Relaxed structures: Fm-3m Pd(111) on Pm-3m MgAu(100)

5 cells of Pd(111) on 3 of MgAu(100), with [1-21] along [011]; the film is strained by +0.2% and −3.6% in the plane and +1.9% along its normal. The learned potential PET-MAD placed the film on the substrate, for up to three pairs of terminations. DFT then relaxed up to 6 Å on each side of the interface, with the rest of the substrate held and the rest of the film rigid, and the same atoms of each slab alone.

The interface (Au12Mg12Pd30), relaxed in r2SCAN+rVV10:
54
Lattice="3.2533 3.2533 0 -6.5066 3.2533 0 0 0 38.4" pbc="T T F"
Au -1.629 1.624 6.788
Au 1.624 1.624 6.788
Au -1.629 4.878 6.788
Mg -3.256 3.252 8.252
Mg -0.003 3.252 8.252
Mg 3.251 3.252 8.252
Au -1.627 1.628 9.959
Au 1.627 1.628 9.959
Au -1.627 4.881 9.959
Mg 0 0 11.566
Mg -3.253 3.253 11.566
Mg 0 3.253 11.566
Au -1.621 1.637 13.188
Au -4.896 4.863 13.19
Au -1.614 4.895 13.191
Mg 3.219 3.223 14.824
Mg -3.228 3.282 14.83
Mg 0.013 3.272 14.826
Au -1.592 1.648 16.409
Au 1.561 1.57 16.428
Au -1.592 4.94 16.414
Mg 3.156 3.171 18.082
Mg -3.17 3.303 18.062
Mg 0.013 3.318 18.056
Pd -3.877 2.096 20.194
Pd -1.283 2.766 20.197
Pd 1.392 3.444 20.235
Pd -3.195 4.761 20.237
Pd 0.749 0.881 20.263
Pd -0.755 1.297 22.537
Pd -2.721 3.236 22.516
Pd -0.116 3.885 22.515
Pd -2.055 5.85 22.537
Pd 1.855 1.953 22.561
Pd -2.218 1.714 24.797
Pd 0.385 2.37 24.814
Pd 2.994 3.022 24.818
Pd -4.163 3.668 24.812
Pd -1.565 4.317 24.797
Pd -3.671 2.169 27.073
Pd -1.069 2.819 27.073
Pd 1.534 3.47 27.073
Pd -5.623 4.121 27.073
Pd -3.021 4.771 27.073
Pd -0.583 1.354 29.337
Pd -5.138 2.655 29.337
Pd -2.535 3.306 29.337
Pd 0.068 3.957 29.337
Pd -4.487 5.258 29.337
Pd -2.045 1.841 31.632
Pd 0.558 2.491 31.632
Pd -3.997 3.793 31.632
Pd -1.394 4.443 31.632
Pd -3.346 6.395 31.632

The strained slab of Fm-3m Pd(111) alone (Pd30), relaxed in r2SCAN+rVV10:
30
Lattice="3.2533 3.2533 0 -6.5066 3.2533 0 0 0 25.6" pbc="T T F"
Pd 0.685 0.844 7.125
Pd -3.87 2.145 7.124
Pd -1.267 2.796 7.124
Pd 1.335 3.447 7.125
Pd -3.219 4.748 7.125
Pd -0.764 1.319 9.404
Pd 1.839 1.969 9.404
Pd -2.716 3.27 9.404
Pd -0.113 3.921 9.403
Pd -2.065 5.873 9.404
Pd -2.221 1.783 11.668
Pd 0.381 2.433 11.668
Pd 2.984 3.084 11.669
Pd -4.173 3.735 11.668
Pd -1.571 4.385 11.668
Pd 0.871 0.966 13.934
Pd -3.684 2.267 13.934
Pd -1.081 2.918 13.934
Pd 1.521 3.568 13.934
Pd -3.033 4.87 13.934
Pd -0.596 1.452 16.197
Pd 2.007 2.103 16.197
Pd -5.15 2.753 16.197
Pd -2.548 3.404 16.197
Pd 0.055 4.055 16.197
Pd -2.058 1.939 18.493
Pd 0.545 2.589 18.493
Pd 3.148 3.24 18.493
Pd -4.01 3.891 18.493
Pd -1.407 4.541 18.493

The interface (Au12Mg12Pd30), relaxed in r2SCAN+rVV10:
54
Lattice="3.2533 3.2533 0 -6.5066 3.2533 0 0 0 38.4" pbc="T T F"
Mg -3.257 3.254 6.841
Mg -0.003 3.254 6.841
Mg 3.25 3.254 6.841
Au -1.628 1.627 8.316
Au 1.626 1.627 8.316
Au -1.628 4.881 8.316
Mg -0.001 0.002 10.011
Mg -3.254 3.255 10.011
Mg -0.001 3.255 10.011
Au -1.627 1.627 11.613
Au 1.627 1.627 11.613
Au -1.627 4.88 11.613
Mg -3.263 3.245 13.249
Mg 3.247 3.247 13.248
Mg 0.02 3.272 13.252
Au 1.609 1.61 14.869
Au -1.583 1.674 14.87
Au -1.647 4.856 14.869
Mg -3.282 3.206 16.48
Mg 3.213 3.234 16.479
Mg 0.079 3.332 16.512
Au -1.514 1.742 17.92
Au -4.896 4.805 17.912
Au -1.714 4.854 17.912
Pd 0.184 1.478 20.184
Pd -4.326 2.816 20.181
Pd -1.738 3.41 20.184
Pd 0.836 4.051 20.198
Pd -3.657 5.392 20.181
Pd -1.268 1.924 22.474
Pd 1.34 2.572 22.467
Pd -5.821 3.229 22.47
Pd -3.215 3.878 22.472
Pd -0.618 4.533 22.468
Pd -0.767 0.416 24.742
Pd -2.72 2.369 24.746
Pd -0.116 3.02 24.738
Pd -4.673 4.321 24.743
Pd -2.069 4.971 24.744
Pd 0.381 1.518 27.01
Pd -4.174 2.819 27.01
Pd -1.571 3.47 27.01
Pd 1.032 4.12 27.01
Pd -3.523 5.422 27.01
Pd -1.085 2.004 29.273
Pd 1.517 2.655 29.273
Pd -5.64 3.306 29.273
Pd -3.037 3.956 29.273
Pd -0.435 4.607 29.273
Pd -0.595 0.539 31.569
Pd -2.547 2.491 31.569
Pd 0.055 3.142 31.569
Pd -4.499 4.443 31.569
Pd -1.897 5.094 31.569
